Relaxed structures from a DFT study of Os on Ga's site in InGaZnO4 (P2/m)

They can include metastable forms and reference structures, such as a clean host or a free molecule. Learned potentials proposed many of the starting structures, and made any amorphous part.

A periodic cell (Ga23In24O96OsZn24, net moment 3 μB), relaxed in HSE06:
168
Lattice="-6.6269 -7.6318 8.5523 -6.6422 7.5823 -8.6074 -3.3892 -9.5682 -8.6349" pbc="T T T"
O -9.835 -2.115 -14.926
O -13.356 -5.81 -12.81
O -6.695 -5.783 -12.788
O -8.328 -2.948 -12.76
O -9.992 -5.772 -12.682
O -11.648 -2.933 -12.692
O -8.333 2.804 -12.674
In -11.679 -4.847 -11.695
In -8.349 -4.838 -11.654
In -6.69 -1.958 -11.659
In -8.363 0.886 -11.692
In -10.023 -2 -11.642
O -11.701 -6.755 -10.695
O -6.708 -3.878 -10.662
O -8.382 -1.017 -10.68
O -8.353 -6.736 -10.55
O -10.014 -3.89 -10.548
Zn -11.682 -6.75 -8.706
Zn -5.079 -6.659 -8.713
Zn -6.694 -3.833 -8.68
Zn -8.35 -0.991 -8.691
Ga -6.702 -9.582 -8.604
Ga -15.013 -6.765 -8.597
Ga -8.369 -6.73 -8.607
Ga -10.025 -3.884 -8.604
Ga -5.038 -0.984 -8.607
Ga -6.682 1.856 -8.608
Ga -8.322 4.697 -8.591
O -13.382 -7.766 -8.485
O -6.75 -7.695 -8.394
O -8.403 -4.846 -8.41
O -10.059 -1.997 -8.418
O -6.707 3.734 -8.391
O -9.966 -7.658 -8.318
O -11.627 -4.808 -8.318
O -4.981 -4.734 -8.322
O -6.64 -1.892 -8.306
O -8.28 0.941 -8.296
O -14.978 -6.741 -6.602
O -13.338 -9.642 -6.49
O -6.737 -9.605 -6.461
O -8.393 -6.741 -6.458
O -10.047 -3.895 -6.466
O -11.691 -1.035 -6.463
O -9.939 -9.552 -6.365
O -11.605 -6.706 -6.371
O -13.257 -3.844 -6.363
O -3.394 -3.815 -6.431
O -5.054 -0.996 -6.435
O -6.698 1.843 -6.43
O -8.346 4.682 -6.421
O -5.045 -6.478 -6.31
O -6.635 -3.759 -6.338
O -8.276 -0.943 -6.333
O -9.915 1.894 -6.337
O -4.887 4.723 -6.304
Ga -8.333 -10.526 -6.159
Os -3.601 -7.789 -6.187
Ga -9.992 -7.669 -6.17
Ga -11.65 -4.824 -6.174
Ga -14.861 -10.628 -6.134
Zn -11.638 -10.552 -6.099
Zn -5.026 -10.524 -6.072
Zn -13.338 -7.694 -6.116
Zn -6.678 -7.66 -6.077
Zn -8.331 -4.802 -6.072
Ga -5.009 -4.648 -6.083
Zn -9.985 -1.956 -6.077
Ga -6.663 -1.889 -6.126
Ga -8.301 0.935 -6.127
Zn -3.341 -1.892 -6.031
Zn -4.994 0.934 -6.034
Zn -6.632 3.777 -6.035
O -8.345 -10.535 -4.221
O -10.007 -7.673 -4.228
O -3.466 -7.708 -4.161
O -11.652 -4.827 -4.231
O -5.018 -4.748 -4.154
O -13.295 -1.97 -4.222
O -6.654 -1.92 -4.184
O -8.307 0.926 -4.187
O -9.984 -13.383 -4.105
O -11.644 -10.525 -4.115
O -13.318 -7.677 -4.126
O -6.663 -7.643 -4.091
O -8.298 -4.787 -4.089
O -9.949 -1.946 -4.095
O -11.595 0.915 -4.078
O -3.321 -1.903 -4.043
O -4.96 0.944 -4.047
In -11.664 -12.439 -3.118
In -8.354 -12.437 -3.073
In -10 -9.573 -3.116
In -6.685 -9.569 -3.1
In -11.664 -6.725 -3.12
In -8.341 -6.71 -3.104
In -13.304 -3.879 -3.12
In -9.981 -3.863 -3.102
In -6.668 -3.828 -3.054
In -11.621 -1.014 -3.098
In -8.306 -0.986 -3.086
In -6.639 1.878 -3.056
In -5.047 -6.696 -3.04
In -3.346 -3.825 -3.042
In -4.987 -0.968 -3.04
In -1.671 -0.967 -3.049
In -9.963 1.86 -3.046
In -3.315 1.886 -3.043
O -11.688 -14.36 -2.124
O -6.705 -11.484 -2.093
O -8.359 -8.626 -2.105
O -10.013 -5.78 -2.108
O -3.379 -5.762 -2.071
O -11.656 -2.937 -2.109
O -6.666 -0.035 -2.061
O -10.004 -11.465 -2.005
O -11.658 -8.619 -1.999
O -13.314 -5.779 -1.999
O -6.681 -5.745 -1.953
O -8.317 -2.894 -1.964
O -5.019 -2.881 -2.047
O -9.948 -0.057 -1.979
O -8.381 -14.356 -1.945
O -5.044 -8.618 -1.938
O -1.672 -2.874 -1.93
O -3.307 -0.007 -1.913
Ga -10.014 -11.457 -0.062
Zn -6.693 -11.47 -0.105
Zn -8.33 -8.61 -0.121
Zn -9.972 -5.768 -0.124
Zn -3.345 -5.735 -0.08
Zn -11.605 -2.929 -0.123
Zn -4.982 -2.875 -0.064
Zn -13.243 -0.12 -0.136
Zn -6.626 -0.027 -0.078
Ga -5.036 -8.612 -0.004
Ga -6.673 -5.754 -0.008
Ga -8.311 -2.908 -0.022
Ga -9.947 -0.066 -0.035
O -8.421 -12.434 0.122
O -10.054 -9.579 0.143
O -11.696 -6.738 0.151
O -5.062 -6.726 0.182
O -6.701 -3.874 0.185
O -11.528 -1 0.244
O -8.336 -1.031 0.182
O -1.705 -1.005 0.234
O -10.041 -15.316 0.288
O -6.636 -9.533 0.298
O -8.269 -6.679 0.287
O -9.899 -3.84 0.278
O -3.277 -3.802 0.306
O -4.917 -0.937 0.314
O -6.687 -5.766 2.147
O -8.327 -2.922 2.151
O -8.251 -8.565 2.252
O -9.894 -5.733 2.251
O -4.908 -2.84 2.264
Ga -6.648 -9.549 2.441
Ga -8.281 -6.692 2.449
Zn -8.339 -12.428 2.494
Zn -4.982 -6.684 2.545
Ga -9.908 -3.864 2.455
Zn -6.62 -3.832 2.546
Ga -3.303 -3.813 2.489
O -8.291 -6.693 4.394
In -6.628 -5.734 5.519
O -6.651 -7.658 6.506

A periodic cell (Ga23In24O96OsZn24, charge +2, net moment 1 μB), relaxed in HSE06:
168
Lattice="-6.6269 -7.6318 8.5523 -6.6422 7.5823 -8.6074 -3.3892 -9.5682 -8.6349" pbc="T T T"
O -9.935 -1.91 -14.846
O -13.343 -5.805 -12.83
O -6.707 -5.782 -12.8
O -8.358 -2.933 -12.797
O -10.017 -0.074 -12.793
O -9.999 -5.786 -12.671
O -11.637 -2.922 -12.693
O -8.313 2.811 -12.667
In -11.679 -4.855 -11.683
In -8.352 -4.847 -11.661
In -6.684 -1.96 -11.654
In -10.011 -2.004 -11.619
In -8.319 0.908 -11.634
O -11.722 -6.774 -10.688
O -6.703 -3.89 -10.667
O -8.369 -1.024 -10.682
O -10.009 -3.899 -10.557
O -8.34 -6.75 -10.549
Zn -5.077 -6.7 -8.784
Zn -11.673 -6.738 -8.71
Zn -6.691 -3.858 -8.682
Zn -8.337 -1.006 -8.68
Ga -13.366 -9.613 -8.646
Ga -6.711 -9.589 -8.626
Ga -8.37 -6.731 -8.615
Ga -10.017 -3.883 -8.606
Ga -5.035 -1 -8.6
Ga -6.675 1.851 -8.591
Ga -8.318 4.698 -8.596
O -13.425 -7.721 -8.377
O -6.732 -7.697 -8.351
O -8.401 -4.853 -8.415
O -10.054 -2 -8.446
O -6.71 3.734 -8.392
O -9.967 -7.656 -8.312
O -11.619 -4.807 -8.319
O -6.63 -1.927 -8.307
O -8.277 0.932 -8.313
O -4.978 -4.818 -8.218
O -13.35 -9.63 -6.469
O -8.407 -6.728 -6.457
O -10.04 -3.88 -6.47
O -11.68 -1.042 -6.477
O -6.749 -9.612 -6.445
O -9.95 -9.55 -6.374
O -15.099 -6.806 -6.438
O -11.6 -6.687 -6.365
O -13.243 -3.839 -6.372
O -3.391 -3.836 -6.426
O -5.056 -1.012 -6.441
O -6.7 1.831 -6.437
O -8.34 4.662 -6.428
O -4.917 -6.669 -6.252
O -6.634 -3.788 -6.336
O -8.271 -0.956 -6.35
O -9.908 1.882 -6.345
O -4.917 4.733 -6.302
Ga -14.873 -10.625 -6.153
Ga -8.356 -10.538 -6.167
Ga -9.995 -7.669 -6.161
Os -3.405 -7.678 -6.163
Ga -11.631 -4.804 -6.156
Zn -11.638 -10.559 -6.093
Zn -13.244 -7.72 -6.08
Zn -8.344 -4.792 -6.059
Ga -5.011 -4.664 -6.106
Zn -9.976 -1.949 -6.065
Ga -6.662 -1.906 -6.125
Ga -8.299 0.918 -6.134
Zn -5.126 -10.602 -6.041
Zn -6.789 -7.708 -6.049
Zn -3.345 -1.889 -6.04
Zn -4.996 0.92 -6.041
Zn -6.637 3.749 -6.02
O -8.353 -10.524 -4.221
O -10 -7.676 -4.223
O -11.646 -4.81 -4.218
O -5.015 -4.796 -4.201
O -13.292 -1.967 -4.23
O -6.661 -1.932 -4.187
O -8.304 0.906 -4.188
O -9.993 -13.372 -4.139
O -11.639 -10.522 -4.109
O -13.303 -7.668 -4.119
O -6.642 -7.64 -4.095
O -8.304 -4.788 -4.082
O -9.944 -1.935 -4.082
O -3.325 -1.916 -4.055
O -11.59 0.909 -4.11
O -4.97 0.93 -4.052
In -11.668 -12.445 -3.147
In -8.354 -12.428 -3.137
In -10.001 -9.578 -3.09
In -6.685 -9.57 -3.085
In -11.645 -6.719 -3.103
In -8.339 -6.706 -3.092
In -13.289 -3.861 -3.094
In -9.98 -3.851 -3.079
In -6.672 -3.833 -3.069
In -3.342 -3.827 -3.05
In -11.622 -1.005 -3.119
In -8.312 -0.988 -3.059
In -4.995 -0.98 -3.05
In -1.677 -0.969 -3.077
In -9.952 1.854 -3.106
In -3.324 1.877 -3.075
In -5.04 -6.689 -3.02
In -6.64 1.866 -3.045
O -11.677 -14.376 -2.155
O -6.719 -11.496 -2.095
O -8.353 -8.626 -2.102
O -10.007 -5.771 -2.096
O -3.373 -5.755 -2.075
O -11.654 -2.897 -2.083
O -5.019 -2.902 -2.066
O -6.667 -0.046 -2.052
O -8.377 -14.352 -2.014
O -10.004 -11.511 -1.973
O -11.653 -8.625 -1.993
O -5.022 -8.608 -1.962
O -13.293 -5.765 -1.989
O -6.677 -5.741 -1.957
O -8.316 -2.889 -1.953
O -1.672 -2.855 -1.927
O -9.987 -0.03 -1.938
O -3.301 -0.01 -1.918
Ga -8.349 -14.334 -0.141
Zn -6.676 -11.47 -0.112
Zn -8.333 -8.617 -0.114
Zn -9.983 -5.761 -0.113
Zn -3.34 -5.736 -0.077
Zn -11.626 -2.909 -0.102
Zn -4.988 -2.88 -0.082
Zn -6.638 -0.028 -0.071
Ga -10.012 -11.493 -0.044
Ga -5.025 -8.613 -0.008
Ga -6.676 -5.752 -0.012
Ga -8.324 -2.899 -0.015
O -10.053 -9.616 0.147
O -8.403 -12.492 0.219
O -11.695 -6.753 0.154
O -5.062 -6.727 0.169
O -6.709 -3.868 0.192
O -8.37 -1.014 0.193
O -9.966 -15.273 0.329
O -6.627 -9.537 0.279
O -8.274 -6.679 0.284
O -9.921 -3.822 0.288
O -3.279 -3.795 0.308
O -1.694 -0.985 0.279
O -4.918 -0.939 0.316
O -11.599 -0.947 0.37
O -6.689 -5.771 2.141
O -8.342 -2.914 2.147
O -8.252 -8.575 2.234
O -9.905 -5.731 2.241
O -4.91 -2.842 2.268
Ga -6.638 -9.536 2.433
Ga -8.291 -6.695 2.415
Ga -9.924 -3.863 2.441
Zn -8.313 -12.325 2.531
Zn -4.981 -6.688 2.509
Zn -6.63 -3.832 2.504
Ga -3.309 -3.828 2.465
O -8.305 -6.702 4.365
In -6.637 -5.736 5.427
O -6.658 -7.631 6.478
Zn -6.633 -7.679 8.401

A periodic cell (Ga23In24O96OsZn24, charge +3, net moment 2 μB), relaxed in HSE06:
168
Lattice="-6.6269 -7.6318 8.5523 -6.6422 7.5823 -8.6074 -3.3892 -9.5682 -8.6349" pbc="T T T"
O -9.974 -1.856 -14.85
O -13.337 -5.804 -12.843
O -6.706 -5.785 -12.799
O -8.379 -2.922 -12.811
O -10.042 -0.091 -12.833
O -10.005 -5.793 -12.668
O -11.634 -2.924 -12.685
O -8.306 2.809 -12.658
In -11.685 -4.867 -11.676
In -8.352 -4.857 -11.667
In -6.683 -1.961 -11.65
In -10.016 -2.034 -11.578
In -8.285 0.928 -11.584
O -11.735 -6.786 -10.682
O -6.71 -3.89 -10.671
O -8.381 -1.017 -10.696
O -10.009 -3.922 -10.551
O -8.335 -6.755 -10.547
Zn -5.081 -6.702 -8.796
Zn -11.673 -6.737 -8.706
Zn -6.697 -3.857 -8.684
Zn -8.337 -1.006 -8.677
Ga -13.374 -9.605 -8.638
Ga -6.712 -9.592 -8.63
Ga -8.367 -6.733 -8.615
Ga -10.016 -3.888 -8.597
Ga -5.035 -1.001 -8.601
Ga -6.668 1.855 -8.577
Ga -8.316 4.7 -8.595
O -10.053 -2.004 -8.475
O -8.398 -4.857 -8.409
O -6.709 3.739 -8.39
O -13.463 -7.701 -8.331
O -9.967 -7.656 -8.311
O -6.722 -7.699 -8.34
O -11.622 -4.808 -8.314
O -6.631 -1.927 -8.319
O -8.275 0.934 -8.337
O -4.979 -4.836 -8.188
O -13.343 -9.633 -6.462
O -8.405 -6.726 -6.457
O -10.039 -3.87 -6.475
O -11.672 -1.039 -6.493
O -9.953 -9.55 -6.379
O -6.759 -9.621 -6.443
O -11.587 -6.68 -6.366
O -13.232 -3.822 -6.375
O -3.39 -3.825 -6.427
O -8.276 -0.953 -6.364
O -5.06 -1.011 -6.447
O -6.703 1.828 -6.446
O -9.906 1.879 -6.354
O -8.339 4.658 -6.435
O -4.891 -6.731 -6.255
O -6.643 -3.775 -6.339
O -4.916 4.722 -6.296
Ga -14.854 -10.645 -6.155
Ga -8.366 -10.545 -6.176
Ga -9.988 -7.671 -6.161
O -15.108 -6.81 -6.225
Ga -11.626 -4.796 -6.153
Zn -11.628 -10.569 -6.088
Zn -13.177 -7.746 -6.058
Os -3.358 -7.649 -6.119
Zn -8.348 -4.789 -6.062
Ga -5.02 -4.632 -6.115
Zn -9.974 -1.944 -6.054
Ga -6.668 -1.895 -6.125
Ga -8.299 0.917 -6.135
Zn -5.163 -10.624 -6.022
Zn -6.821 -7.733 -6.034
Zn -3.347 -1.871 -6.042
Zn -4.996 0.921 -6.041
Zn -6.64 3.744 -6.016
O -10.002 -13.368 -4.155
O -8.358 -10.517 -4.226
O -10 -7.677 -4.224
O -11.646 -4.803 -4.217
O -5.014 -4.821 -4.225
O -13.289 -1.958 -4.23
O -6.665 -1.928 -4.189
O -8.299 0.901 -4.192
O -11.639 -10.521 -4.104
O -13.305 -7.661 -4.109
O -6.635 -7.638 -4.093
O -8.308 -4.786 -4.087
O -9.943 -1.926 -4.076
O -3.324 -1.918 -4.059
O -11.59 0.903 -4.125
O -4.972 0.929 -4.052
In -8.356 -12.421 -3.176
In -11.669 -12.447 -3.15
In -10.002 -9.578 -3.081
In -6.689 -9.572 -3.08
In -11.634 -6.713 -3.099
In -8.345 -6.703 -3.094
In -13.279 -3.848 -3.086
In -9.979 -3.845 -3.075
In -6.68 -3.828 -3.081
In -3.341 -3.825 -3.054
In -11.622 -0.997 -3.116
In -4.996 -0.981 -3.054
In -1.678 -0.967 -3.078
In -9.945 1.849 -3.14
In -3.324 1.873 -3.078
In -5.065 -6.679 -2.986
In -8.313 -0.986 -3.046
In -6.639 1.861 -3.036
O -11.666 -14.382 -2.156
O -8.378 -14.351 -2.066
O -6.73 -11.505 -2.095
O -8.352 -8.624 -2.104
O -10.004 -5.764 -2.096
O -3.373 -5.766 -2.091
O -11.65 -2.883 -2.075
O -5.02 -2.914 -2.08
O -9.999 -11.528 -1.964
O -11.654 -8.623 -1.995
O -5.016 -8.604 -1.973
O -13.274 -5.751 -1.981
O -6.69 -5.728 -1.956
O -8.316 -2.885 -1.952
O -6.666 -0.049 -2.049
O -1.672 -2.851 -1.928
O -9.999 -0.012 -1.925
O -3.3 -0.012 -1.919
Ga -8.334 -14.325 -0.235
Zn -6.674 -11.471 -0.111
Zn -8.334 -8.617 -0.116
Zn -9.984 -5.76 -0.113
Zn -3.34 -5.735 -0.078
Zn -11.627 -2.911 -0.096
Zn -4.991 -2.881 -0.094
Zn -6.641 -0.028 -0.07
Ga -10.011 -11.502 -0.04
Ga -5.024 -8.613 -0.007
Ga -6.682 -5.747 -0.009
Ga -8.328 -2.894 -0.016
O -10.053 -9.625 0.142
O -5.064 -6.724 0.148
O -11.691 -6.755 0.153
O -6.711 -3.863 0.195
O -8.38 -1.006 0.191
O -8.406 -12.532 0.262
O -6.626 -9.537 0.267
O -8.276 -6.68 0.283
O -9.923 -3.82 0.289
O -3.28 -3.794 0.301
O -1.689 -0.978 0.288
O -4.919 -0.943 0.312
O -9.914 -15.242 0.378
O -11.613 -0.937 0.403
O -6.688 -5.775 2.136
O -8.346 -2.914 2.143
O -8.249 -8.576 2.227
O -9.907 -5.734 2.239
O -4.91 -2.846 2.27
Ga -6.631 -9.521 2.433
Ga -8.293 -6.696 2.404
Ga -9.92 -3.871 2.439
Zn -4.978 -6.688 2.496
Zn -6.633 -3.833 2.487
Ga -3.311 -3.832 2.451
Zn -8.303 -12.247 2.551
O -8.31 -6.706 4.356
In -6.645 -5.738 5.387
O -6.658 -7.614 6.48
Zn -6.634 -7.68 8.392

A periodic cell (Ga23In24O96OsZn24, charge +2, net moment 1 μB), relaxed in HSE06:
168
Lattice="-6.6269 -7.6318 8.5523 -6.6422 7.5823 -8.6074 -3.3892 -9.5682 -8.6349" pbc="T T T"
O -9.935 -1.909 -14.846
O -13.343 -5.805 -12.83
O -6.707 -5.782 -12.8
O -8.358 -2.933 -12.797
O -10.017 -0.074 -12.793
O -9.999 -5.786 -12.671
O -11.637 -2.922 -12.693
O -8.313 2.811 -12.667
In -11.679 -4.855 -11.683
In -8.352 -4.846 -11.661
In -6.684 -1.96 -11.654
In -10.011 -2.003 -11.619
In -8.319 0.908 -11.634
O -11.722 -6.774 -10.688
O -6.703 -3.889 -10.667
O -8.369 -1.023 -10.682
O -10.009 -3.899 -10.557
O -8.34 -6.749 -10.549
Zn -5.077 -6.699 -8.784
Zn -11.673 -6.738 -8.71
Zn -6.691 -3.858 -8.682
Zn -8.337 -1.005 -8.68
Ga -13.366 -9.612 -8.646
Ga -6.711 -9.588 -8.626
Ga -8.37 -6.731 -8.616
Ga -10.017 -3.883 -8.606
Ga -5.035 -1 -8.6
Ga -6.675 1.852 -8.591
Ga -8.318 4.698 -8.596
O -13.425 -7.72 -8.377
O -6.732 -7.697 -8.351
O -8.4 -4.853 -8.415
O -10.054 -2 -8.447
O -6.71 3.735 -8.392
O -9.967 -7.656 -8.312
O -11.619 -4.806 -8.319
O -6.63 -1.926 -8.307
O -8.277 0.932 -8.313
O -4.978 -4.818 -8.218
O -13.35 -9.63 -6.469
O -8.407 -6.727 -6.457
O -10.04 -3.879 -6.47
O -11.68 -1.041 -6.478
O -6.749 -9.612 -6.445
O -9.949 -9.549 -6.374
O -15.099 -6.806 -6.439
O -11.6 -6.687 -6.366
O -13.243 -3.838 -6.372
O -3.391 -3.836 -6.426
O -5.056 -1.011 -6.441
O -6.7 1.832 -6.438
O -8.34 4.662 -6.428
O -4.917 -6.669 -6.252
O -6.634 -3.787 -6.336
O -8.271 -0.956 -6.35
O -9.908 1.883 -6.346
O -4.917 4.734 -6.302
Ga -14.873 -10.624 -6.153
Ga -8.356 -10.537 -6.167
Ga -9.995 -7.669 -6.161
Os -3.405 -7.678 -6.163
Ga -11.631 -4.804 -6.157
Zn -11.638 -10.559 -6.093
Zn -13.244 -7.719 -6.08
Zn -8.344 -4.791 -6.059
Ga -5.011 -4.663 -6.106
Zn -9.976 -1.948 -6.065
Ga -6.662 -1.905 -6.125
Ga -8.299 0.918 -6.134
Zn -5.126 -10.601 -6.041
Zn -6.79 -7.707 -6.049
Zn -3.345 -1.889 -6.04
Zn -4.996 0.921 -6.041
Zn -6.637 3.75 -6.02
O -8.353 -10.524 -4.221
O -10 -7.675 -4.223
O -11.646 -4.81 -4.218
O -5.015 -4.796 -4.201
O -13.292 -1.967 -4.23
O -6.661 -1.931 -4.187
O -8.304 0.907 -4.188
O -9.992 -13.372 -4.139
O -11.639 -10.521 -4.109
O -13.303 -7.667 -4.12
O -6.642 -7.64 -4.096
O -8.304 -4.788 -4.082
O -9.944 -1.935 -4.082
O -3.325 -1.915 -4.055
O -11.59 0.91 -4.11
O -4.97 0.931 -4.052
In -11.668 -12.444 -3.147
In -8.354 -12.427 -3.137
In -10.001 -9.577 -3.09
In -6.685 -9.569 -3.085
In -11.644 -6.718 -3.104
In -8.339 -6.705 -3.092
In -13.289 -3.861 -3.094
In -9.98 -3.851 -3.079
In -6.672 -3.832 -3.069
In -3.342 -3.826 -3.05
In -11.622 -1.004 -3.119
In -8.311 -0.988 -3.059
In -4.995 -0.979 -3.05
In -1.677 -0.968 -3.077
In -9.951 1.854 -3.106
In -3.324 1.878 -3.075
In -5.04 -6.689 -3.02
In -6.64 1.866 -3.045
O -11.677 -14.375 -2.155
O -6.719 -11.495 -2.095
O -8.353 -8.625 -2.102
O -10.007 -5.77 -2.096
O -3.373 -5.754 -2.075
O -11.654 -2.897 -2.083
O -5.019 -2.902 -2.066
O -6.667 -0.046 -2.052
O -8.377 -14.352 -2.014
O -10.004 -11.51 -1.973
O -11.653 -8.624 -1.994
O -5.022 -8.608 -1.962
O -13.293 -5.765 -1.989
O -6.677 -5.741 -1.957
O -8.316 -2.889 -1.953
O -1.672 -2.854 -1.928
O -9.987 -0.029 -1.938
O -3.301 -0.009 -1.918
Ga -8.349 -14.334 -0.14
Zn -6.676 -11.469 -0.112
Zn -8.333 -8.616 -0.114
Zn -9.982 -5.761 -0.113
Zn -3.34 -5.735 -0.077
Zn -11.626 -2.909 -0.102
Zn -4.988 -2.88 -0.082
Zn -6.638 -0.027 -0.071
Ga -10.012 -11.493 -0.044
Ga -5.025 -8.612 -0.008
Ga -6.676 -5.751 -0.012
Ga -8.324 -2.898 -0.015
O -10.053 -9.616 0.147
O -8.403 -12.492 0.219
O -11.695 -6.753 0.154
O -5.062 -6.726 0.169
O -6.709 -3.868 0.192
O -8.37 -1.013 0.193
O -9.967 -15.273 0.328
O -6.627 -9.536 0.279
O -8.274 -6.679 0.284
O -9.921 -3.822 0.288
O -3.279 -3.795 0.308
O -1.694 -0.985 0.279
O -4.918 -0.939 0.316
O -11.599 -0.947 0.369
O -6.689 -5.771 2.14
O -8.342 -2.914 2.147
O -8.251 -8.575 2.234
O -9.905 -5.731 2.241
O -4.91 -2.842 2.268
Ga -6.638 -9.535 2.433
Ga -8.291 -6.694 2.415
Ga -9.924 -3.862 2.44
Zn -8.313 -12.325 2.53
Zn -4.98 -6.688 2.509
Zn -6.63 -3.832 2.504
Ga -3.309 -3.828 2.465
O -8.304 -6.701 4.364
In -6.637 -5.735 5.427
O -6.658 -7.631 6.478
Zn -6.633 -7.678 8.401

A periodic cell (Ga23In24O96OsZn24, charge +1), relaxed in HSE06:
168
Lattice="-6.6269 -7.6318 8.5523 -6.6422 7.5823 -8.6074 -3.3892 -9.5682 -8.6349" pbc="T T T"
O -9.959 -1.961 -14.933
O -13.342 -5.802 -12.834
O -6.707 -5.781 -12.798
O -8.357 -2.928 -12.796
O -10.001 -5.78 -12.682
O -11.648 -2.922 -12.688
O -10.023 -0.079 -12.738
O -8.314 2.801 -12.665
In -11.678 -4.846 -11.691
In -8.356 -4.836 -11.673
In -6.689 -1.962 -11.66
In -10.01 -1.986 -11.642
In -8.338 0.895 -11.631
O -11.713 -6.766 -10.7
O -6.71 -3.886 -10.67
O -8.357 -1.033 -10.661
O -8.353 -6.739 -10.559
O -10.01 -3.888 -10.559
Ga -13.359 -9.614 -8.656
Zn -11.669 -6.739 -8.719
Zn -5.057 -6.706 -8.727
Zn -6.691 -3.861 -8.686
Zn -8.336 -1.011 -8.673
Ga -6.718 -9.59 -8.627
Ga -8.369 -6.734 -8.622
Ga -10.018 -3.884 -8.613
Ga -5.034 -1.003 -8.596
Ga -6.677 1.851 -8.589
Ga -8.323 4.703 -8.597
O -13.399 -7.728 -8.415
O -6.751 -7.706 -8.392
O -8.404 -4.855 -8.416
O -10.056 -2.003 -8.425
O -6.713 3.734 -8.392
O -9.967 -7.657 -8.317
O -11.619 -4.806 -8.319
O -4.98 -4.787 -8.26
O -6.627 -1.929 -8.293
O -8.277 0.93 -8.298
O -13.369 -9.627 -6.476
O -6.745 -9.606 -6.453
O -15.039 -6.778 -6.504
O -8.397 -6.738 -6.457
O -10.039 -3.889 -6.463
O -11.683 -1.041 -6.466
O -9.953 -9.55 -6.369
O -11.597 -6.692 -6.363
O -3.399 -3.858 -6.424
O -13.243 -3.841 -6.363
O -5.053 -1.013 -6.434
O -6.698 1.836 -6.436
O -8.341 4.681 -6.431
O -4.976 -6.665 -6.333
O -6.627 -3.806 -6.332
O -8.266 -0.962 -6.343
O -9.909 1.887 -6.34
O -4.92 4.749 -6.303
Ga -14.927 -10.593 -6.169
Ga -8.349 -10.53 -6.167
Ga -9.989 -7.67 -6.16
Os -3.355 -7.647 -6.176
Ga -11.632 -4.81 -6.156
Zn -11.656 -10.552 -6.096
Zn -5.085 -10.562 -6.05
Zn -13.255 -7.715 -6.082
Zn -6.741 -7.689 -6.053
Zn -8.339 -4.803 -6.061
Ga -5.013 -4.728 -6.116
Zn -9.978 -1.954 -6.066
Ga -6.655 -1.923 -6.13
Ga -8.297 0.917 -6.138
Zn -3.346 -1.912 -6.04
Zn -4.994 0.921 -6.04
Zn -6.639 3.763 -6.032
O -8.352 -10.523 -4.223
O -10.002 -7.675 -4.22
O -11.647 -4.818 -4.216
O -5.013 -4.797 -4.193
O -13.295 -1.968 -4.222
O -6.66 -1.938 -4.189
O -8.302 0.908 -4.194
O -9.997 -13.378 -4.128
O -11.643 -10.525 -4.111
O -13.305 -7.668 -4.115
O -6.654 -7.646 -4.084
O -8.305 -4.793 -4.08
O -9.949 -1.939 -4.082
O -3.32 -1.918 -4.054
O -11.597 0.909 -4.1
O -4.966 0.935 -4.053
In -11.669 -12.447 -3.13
In -8.352 -12.427 -3.134
In -10.002 -9.578 -3.098
In -6.685 -9.568 -3.083
In -11.65 -6.723 -3.1
In -8.336 -6.711 -3.086
In -13.295 -3.87 -3.098
In -9.98 -3.856 -3.082
In -6.667 -3.841 -3.07
In -3.345 -3.832 -3.054
In -11.626 -1.006 -3.103
In -8.31 -0.992 -3.069
In -4.994 -0.98 -3.057
In -1.676 -0.969 -3.058
In -9.95 1.857 -3.105
In -6.639 1.87 -3.055
In -3.322 1.882 -3.056
In -5.026 -6.697 -3.037
O -11.683 -14.371 -2.132
O -6.717 -11.494 -2.096
O -8.359 -8.631 -2.094
O -10.008 -5.775 -2.093
O -3.374 -5.741 -2.053
O -11.655 -2.913 -2.09
O -5.021 -2.898 -2.064
O -6.668 -0.044 -2.06
O -8.359 -14.342 -2.017
O -10.001 -11.497 -1.985
O -11.653 -8.629 -1.989
O -13.298 -5.773 -1.984
O -6.671 -5.747 -1.954
O -8.314 -2.893 -1.954
O -9.971 -0.034 -1.954
O -5.029 -8.613 -1.945
O -1.675 -2.867 -1.93
O -3.316 -0.015 -1.927
Ga -8.339 -14.329 -0.127
Ga -10.011 -11.49 -0.051
Zn -6.676 -11.466 -0.114
Zn -8.332 -8.617 -0.109
Zn -9.98 -5.763 -0.108
Zn -3.343 -5.734 -0.067
Zn -11.624 -2.91 -0.107
Zn -4.991 -2.88 -0.081
Zn -6.639 -0.027 -0.077
Ga -5.027 -8.613 -0.004
Ga -6.675 -5.754 -0.011
Ga -8.323 -2.9 -0.014
O -8.397 -12.469 0.188
O -10.05 -9.613 0.158
O -11.695 -6.755 0.158
O -5.063 -6.728 0.187
O -6.71 -3.871 0.193
O -8.363 -1.016 0.192
O -1.713 -0.992 0.239
O -9.945 -15.259 0.284
O -6.629 -9.537 0.292
O -8.273 -6.681 0.286
O -9.92 -3.825 0.287
O -3.283 -3.793 0.317
O -11.571 -0.965 0.322
O -4.927 -0.942 0.316
O -6.693 -5.769 2.146
O -8.343 -2.913 2.145
O -8.255 -8.574 2.242
O -9.904 -5.725 2.242
O -4.915 -2.839 2.272
Ga -6.642 -9.538 2.442
Ga -8.292 -6.693 2.432
Ga -9.931 -3.85 2.444
Zn -8.315 -12.347 2.527
Zn -4.984 -6.686 2.52
Zn -6.633 -3.83 2.518
Ga -3.306 -3.816 2.463
O -8.303 -6.699 4.379
In -6.637 -5.736 5.468
O -6.657 -7.64 6.501
Zn -6.628 -7.657 8.459
